Relaxed structures from a DFT study of Pb on Si's site in SiC (P63mc); 4H polytype, hexagonal (h) Si site, neutral

They can include metastable forms, forms that only their symmetry keeps from distorting, and reference structures, such as a clean host or a free molecule. Many lattices were held, and may come from another functional.

A supercell with the defect (36 C, 1 Pb and 35 Si atoms), relaxed in r2SCAN:
72
Lattice="9.228 0 0 4.614 7.9917 0 0 0 10.0714" pbc="T T T"
Si 9.229 5.327 0.006
Si 7.692 7.99 0.006
Si 10.766 7.99 0.006
C 1.736 2.776 1.801
C 7.494 2.776 1.801
C 4.615 7.763 1.801
C 3.074 0 1.895
C 6.156 0 1.895
C 4.615 2.664 1.884
C 3.079 5.325 1.884
C 6.151 5.325 1.884
C 9.229 5.323 1.895
Si 3.113 1.787 2.513
Si 6.117 1.787 2.513
Pb 9.229 1.774 2.536
Si 4.615 4.438 2.514
Si 7.663 4.463 2.513
Si 10.796 4.463 2.513
Si 6.16 7.065 2.513
Si 9.229 7.102 2.524
Si 12.298 7.065 2.513
C 3.071 1.777 4.412
C 6.159 1.777 4.412
C 4.615 4.438 4.408
C 7.691 4.432 4.412
C 10.767 4.432 4.412
C 6.148 7.105 4.412
C 9.229 7.102 4.417
C 12.311 7.106 4.412
C 9.229 1.774 4.685
Si 3.075 0 5.036
Si 6.155 0 5.036
Si 4.615 2.663 5.032
Si 3.078 5.326 5.032
Si 6.153 5.326 5.032
Si 9.229 5.324 5.036
Si 1.56 2.674 5.101
Si 7.67 2.675 5.101
Si 4.615 7.966 5.101
C 4.615 2.661 6.913
C 3.076 5.327 6.913
C 6.155 5.327 6.913
C 9.229 5.325 6.925
C 7.69 7.991 6.925
C 10.768 7.991 6.925
C 1.557 2.673 6.969
C 7.673 2.673 6.969
C 4.615 7.97 6.969
Si 1.543 0.884 7.57
Si 4.615 0.888 7.554
Si 7.687 0.884 7.57
Si 3.094 3.56 7.555
Si 6.136 3.56 7.555
Si 9.229 3.555 7.57
Si 4.615 6.195 7.555
Si 7.69 6.214 7.554
Si 10.768 6.214 7.554
C 4.615 0.888 9.449
C 3.1 3.564 9.423
C 6.13 3.563 9.423
C 4.615 6.188 9.423
C 7.69 6.213 9.449
C 10.768 6.214 9.449
C 1.54 0.886 9.459
C 7.69 0.886 9.459
C 9.229 3.552 9.459
Si 1.573 2.682 10.034
Si 7.657 2.682 10.034
Si 4.615 7.951 10.034
Si 4.615 2.667 10.069
Si 3.081 5.324 10.069
Si 6.149 5.324 10.069

A supercell with the defect (128 C, 1 Pb and 127 Si atoms), relaxed in r2SCAN:
256
Lattice="12.304 0 0 6.152 10.6556 0 0 0 20.1428" pbc="T T T"
Si 3.075 -0.001 -0.001
Si 6.151 0 -0.001
Si 9.228 0 -0.001
Si 12.303 5.327 -0.001
Si 10.764 7.991 -0.001
Si 13.842 7.991 -0.001
C 1.743 2.783 1.796
C 10.557 2.789 1.796
C 6.155 10.411 1.797
C 3.073 0.002 1.89
C 6.152 0 1.888
C 9.232 0.003 1.891
C 4.645 2.668 1.881
C 7.658 2.668 1.881
C 6.152 5.327 1.88
C 12.304 5.324 1.89
C 3.095 5.352 1.881
C 9.207 5.353 1.881
C 4.602 7.961 1.881
C 7.701 7.961 1.881
C 10.766 7.991 1.888
C 13.842 7.992 1.888
Si 3.128 1.791 2.51
Si 6.152 1.779 2.516
Si 9.176 1.793 2.511
Pb 12.301 1.774 2.527
Si 4.621 4.444 2.514
Si 7.684 4.445 2.514
Si 10.729 4.48 2.511
Si 13.88 4.478 2.51
Si 6.153 7.096 2.514
Si 9.226 7.103 2.516
Si 12.305 7.106 2.519
Si 15.382 7.103 2.516
Si 7.706 9.716 2.512
Si 16.906 9.715 2.511
Si 10.768 9.768 2.519
Si 13.843 9.768 2.519
C 3.075 1.782 4.412
C 6.154 1.778 4.414
C 9.233 1.783 4.412
C 4.617 4.442 4.411
C 7.691 4.442 4.411
C 10.765 4.438 4.413
C 13.846 4.437 4.412
C 6.154 7.104 4.411
C 9.23 7.105 4.413
C 12.306 7.105 4.413
C 15.382 7.105 4.414
C 7.687 9.769 4.413
C 10.768 9.77 4.413
C 13.845 9.77 4.413
C 16.925 9.769 4.413
C 12.306 1.777 4.681
Si 3.075 0.002 5.035
Si 6.153 0.001 5.037
Si 9.231 0.002 5.035
Si 4.616 2.667 5.039
Si 7.69 2.667 5.039
Si 3.079 5.329 5.039
Si 6.153 5.329 5.037
Si 9.226 5.329 5.04
Si 12.305 5.326 5.035
Si 4.616 7.99 5.04
Si 7.69 7.99 5.04
Si 10.767 7.992 5.037
Si 13.843 7.993 5.037
Si 1.561 2.677 5.1
Si 10.745 2.678 5.101
Si 6.153 10.63 5.101
C 3.075 0.001 6.926
C 6.152 0.001 6.925
C 9.23 0.001 6.925
C 4.615 2.666 6.928
C 7.689 2.666 6.929
C 3.078 5.328 6.928
C 6.152 5.328 6.926
C 9.226 5.328 6.929
C 12.304 5.326 6.926
C 4.615 7.99 6.929
C 7.689 7.99 6.929
C 10.766 7.992 6.925
C 13.843 7.992 6.925
C 1.556 2.674 6.972
C 10.748 2.675 6.972
C 6.152 10.634 6.972
Si 1.541 0.885 7.574
Si 4.613 0.888 7.557
Si 7.689 0.888 7.557
Si 10.762 0.885 7.575
Si 3.086 3.557 7.579
Si 6.151 3.551 7.558
Si 9.216 3.558 7.579
Si 12.303 3.555 7.575
Si 4.613 6.215 7.558
Si 7.689 6.215 7.558
Si 10.765 6.215 7.557
Si 13.842 6.215 7.557
Si 6.151 8.866 7.579
Si 9.227 8.879 7.557
Si 12.303 8.879 7.555
Si 15.38 8.879 7.557
C 12.302 8.878 9.448
C 1.537 0.885 9.462
C 4.612 0.887 9.45
C 7.688 0.887 9.45
C 10.762 0.885 9.462
C 3.08 3.554 9.465
C 6.15 3.55 9.451
C 9.22 3.554 9.465
C 12.302 3.552 9.462
C 4.612 6.214 9.451
C 7.688 6.214 9.451
C 10.764 6.214 9.45
C 13.84 6.214 9.45
C 6.15 8.871 9.465
C 9.226 8.878 9.45
C 15.378 8.878 9.45
Si 1.539 2.664 10.08
Si 4.615 2.663 10.078
Si 7.686 2.663 10.078
Si 10.763 2.664 10.08
Si 3.076 5.329 10.078
Si 6.151 5.327 10.073
Si 9.226 5.329 10.078
Si 12.303 5.329 10.077
Si 4.612 7.989 10.078
Si 7.69 7.989 10.078
Si 10.765 7.991 10.072
Si 13.841 7.991 10.072
Si 6.151 10.652 10.08
Si 9.229 10.654 10.077
Si 12.303 10.654 10.072
Si 15.377 10.654 10.077
C 0 -0.001 11.964
C 3.077 -0.001 11.962
C 9.226 -0.001 11.962
C 1.538 2.664 11.964
C 4.615 2.662 11.962
C 7.689 2.662 11.962
C 10.765 2.664 11.964
C 6.152 5.328 11.959
C 9.228 5.329 11.962
C 12.304 5.329 11.962
C 15.379 5.329 11.962
C 7.691 7.991 11.962
C 10.767 7.992 11.959
C 13.841 7.992 11.959
C 16.916 7.991 11.962
C 12.304 10.654 11.959
Si 3.077 1.776 12.591
Si 6.153 1.774 12.59
Si 9.228 1.776 12.592
Si 12.305 1.776 12.592
Si 4.615 4.44 12.589
Si 7.691 4.44 12.589
Si 10.767 4.441 12.591
Si 13.842 4.441 12.591
Si 6.153 7.104 12.589
Si 9.231 7.105 12.59
Si 12.305 7.105 12.591
Si 15.379 7.105 12.59
Si 7.691 9.768 12.591
Si 10.768 9.768 12.591
Si 13.842 9.768 12.591
Si 16.918 9.768 12.592
C 3.078 1.777 14.483
C 6.154 1.775 14.479
C 9.23 1.777 14.483
C 12.306 1.778 14.484
C 4.616 4.441 14.48
C 7.692 4.441 14.48
C 10.769 4.442 14.483
C 13.843 4.442 14.483
C 6.154 7.106 14.48
C 9.232 7.107 14.479
C 12.306 7.106 14.484
C 15.379 7.107 14.479
C 7.693 9.77 14.483
C 10.769 9.769 14.484
C 13.843 9.769 14.484
C 16.919 9.77 14.483
Si 0.001 0.001 15.105
Si 3.077 0.001 15.106
Si 6.153 0 15.107
Si 9.229 0.001 15.106
Si 1.539 2.665 15.105
Si 4.617 2.663 15.1
Si 7.689 2.663 15.1
Si 10.767 2.665 15.105
Si 6.153 5.329 15.101
Si 9.23 5.331 15.1
Si 12.305 5.329 15.106
Si 15.38 5.331 15.1
Si 7.693 7.992 15.1
Si 10.768 7.993 15.107
Si 13.842 7.993 15.107
Si 16.916 7.992 15.1
C 3.077 0 16.992
C 6.152 0 16.994
C 9.228 0 16.993
C 1.54 2.665 16.991
C 4.618 2.662 16.982
C 7.686 2.662 16.982
C 10.764 2.665 16.991
C 6.152 5.328 16.986
C 9.228 5.333 16.982
C 12.304 5.329 16.992
C 15.38 5.333 16.982
C 7.694 7.989 16.982
C 10.767 7.992 16.994
C 13.842 7.992 16.994
C 16.914 7.989 16.982
C 6.152 10.653 16.991
Si 1.538 0.887 17.62
Si 4.614 0.888 17.622
Si 7.689 0.888 17.622
Si 10.764 0.887 17.621
Si 3.086 3.557 17.604
Si 6.151 3.552 17.615
Si 9.216 3.558 17.603
Si 12.303 3.553 17.62
Si 4.614 6.215 17.615
Si 7.689 6.215 17.615
Si 10.765 6.215 17.622
Si 13.842 6.215 17.622
Si 6.151 8.866 17.603
Si 9.227 8.879 17.622
Si 12.303 8.879 17.625
Si 15.38 8.879 17.622
C 1.536 0.886 19.517
C 4.612 0.887 19.517
C 7.688 0.887 19.517
C 10.765 0.887 19.517
C 3.098 3.564 19.481
C 6.15 3.552 19.506
C 9.201 3.564 19.48
C 12.302 3.55 19.516
C 4.614 6.213 19.506
C 7.686 6.213 19.506
C 10.763 6.214 19.517
C 13.841 6.214 19.517
C 6.15 8.849 19.48
C 9.225 8.877 19.517
C 12.302 8.878 19.519
C 15.379 8.877 19.517
Si 1.572 2.684 20.098
Si 4.62 2.667 20.133
Si 7.682 2.667 20.133
Si 10.729 2.685 20.097
Si 3.082 5.331 20.133
Si 6.151 5.327 20.133
Si 9.22 5.331 20.133
Si 4.613 7.982 20.133
Si 7.689 7.982 20.133
Si 6.152 10.612 20.097

A supercell with the defect (36 C, 1 Pb and 35 Si atoms), relaxed in HSE06 with r2SCAN's correction to the forces for the k-mesh:
72
Lattice="9.2062 0 0 4.6031 7.9728 0 0 0 10.0483" pbc="T T T"
Si 9.203 5.314 0.004
Si 7.669 7.97 0.004
Si 10.736 7.97 0.003
C 1.726 2.768 1.797
C 7.48 2.767 1.797
C 4.603 7.752 1.797
C 3.065 0.001 1.888
C 6.14 0.001 1.888
C 4.603 2.659 1.878
C 3.07 5.314 1.878
C 6.135 5.313 1.878
C 9.206 5.311 1.888
Si 3.106 1.785 2.506
Si 6.104 1.785 2.506
Pb 9.209 1.774 2.528
Si 4.606 4.431 2.506
Si 7.646 4.455 2.506
Si 10.771 4.456 2.506
Si 6.147 7.052 2.506
Si 9.208 7.088 2.516
Si 12.27 7.052 2.506
C 3.069 1.78 4.4
C 6.149 1.78 4.4
C 4.609 4.435 4.396
C 7.678 4.428 4.4
C 10.746 4.429 4.4
C 6.138 7.096 4.4
C 9.212 7.093 4.404
C 12.286 7.097 4.4
C 9.212 1.778 4.665
Si 3.069 0.004 5.022
Si 6.142 0.004 5.022
Si 4.606 2.661 5.018
Si 3.072 5.318 5.017
Si 6.14 5.318 5.018
Si 9.209 5.316 5.022
Si 1.558 2.673 5.087
Si 7.654 2.673 5.087
Si 4.606 7.952 5.087
C 3.068 0 6.907
C 6.139 0 6.907
C 4.604 2.656 6.895
C 6.14 5.316 6.895
C 9.207 5.314 6.907
C 12.274 5.316 6.895
C 1.553 2.668 6.951
C 7.655 2.668 6.951
C 4.604 7.952 6.951
Si 4.601 0.885 7.535
Si 3.084 3.551 7.536
Si 6.118 3.551 7.536
Si 4.601 6.179 7.536
Si 7.669 6.198 7.535
Si 10.739 6.198 7.535
Si 1.537 0.881 7.551
Si 7.665 0.881 7.551
Si 9.204 3.546 7.551
C 1.529 0.88 9.435
C 4.597 0.882 9.426
C 7.664 0.88 9.435
C 9.2 3.539 9.435
C 3.085 3.552 9.4
C 6.108 3.551 9.4
C 4.597 6.17 9.4
C 7.664 6.195 9.426
C 10.735 6.195 9.426
Si 1.565 2.675 10.008
Si 4.6 2.66 10.044
Si 7.635 2.674 10.008
Si 3.069 5.311 10.044
Si 6.13 5.311 10.044
Si 4.6 7.932 10.008

A supercell with the defect (36 C, 1 Pb and 35 Si atoms), relaxed in PBEsol with r2SCAN's correction to the forces for the k-mesh:
72
Lattice="9.2371 0 0 4.6185 7.9995 0 0 0 10.0796" pbc="T T T"
Si 9.233 5.332 0.004
Si 7.695 7.997 0.004
Si 10.772 7.997 0.004
C 1.734 2.778 1.801
C 7.503 2.778 1.8
C 4.619 7.774 1.801
C 3.076 0.001 1.894
C 6.161 0.001 1.894
C 4.619 2.668 1.884
C 3.081 5.331 1.884
C 6.156 5.331 1.884
C 9.237 5.329 1.894
Si 3.117 1.79 2.514
Si 6.125 1.79 2.514
Pb 9.24 1.779 2.537
Si 4.621 4.446 2.514
Si 7.673 4.471 2.514
Si 10.806 4.472 2.515
Si 6.169 7.076 2.515
Si 9.24 7.112 2.524
Si 12.31 7.076 2.514
C 3.079 1.786 4.413
C 6.17 1.786 4.413
C 7.705 4.444 4.413
C 10.782 4.444 4.413
C 4.625 4.45 4.409
C 6.159 7.12 4.413
C 9.243 7.117 4.418
C 12.328 7.121 4.413
C 9.243 1.784 4.685
Si 3.08 0.005 5.038
Si 6.163 0.005 5.038
Si 4.622 2.67 5.033
Si 3.082 5.337 5.033
Si 6.161 5.337 5.033
Si 9.24 5.334 5.038
Si 1.565 2.683 5.103
Si 7.678 2.683 5.103
Si 4.622 7.977 5.103
C 3.079 0 6.929
C 6.159 0 6.928
C 4.619 2.664 6.915
C 6.161 5.334 6.916
C 9.238 5.332 6.929
C 12.315 5.334 6.916
C 1.558 2.676 6.974
C 7.68 2.677 6.974
C 4.619 7.979 6.974
Si 1.542 0.884 7.574
Si 4.616 0.888 7.559
Si 7.691 0.884 7.574
Si 3.095 3.563 7.559
Si 6.138 3.563 7.559
Si 9.235 3.558 7.574
Si 4.617 6.199 7.559
Si 7.694 6.219 7.559
Si 10.776 6.219 7.559
C 3.095 3.564 9.429
C 6.128 3.563 9.429
C 4.612 6.189 9.429
C 1.534 0.883 9.464
C 4.612 0.885 9.455
C 7.689 0.882 9.464
C 9.23 3.551 9.464
C 7.69 6.216 9.455
C 10.771 6.216 9.455
Si 1.568 2.683 10.038
Si 7.661 2.683 10.038
Si 4.615 7.959 10.038
Si 4.614 2.668 10.076
Si 3.079 5.329 10.076
Si 6.151 5.328 10.076
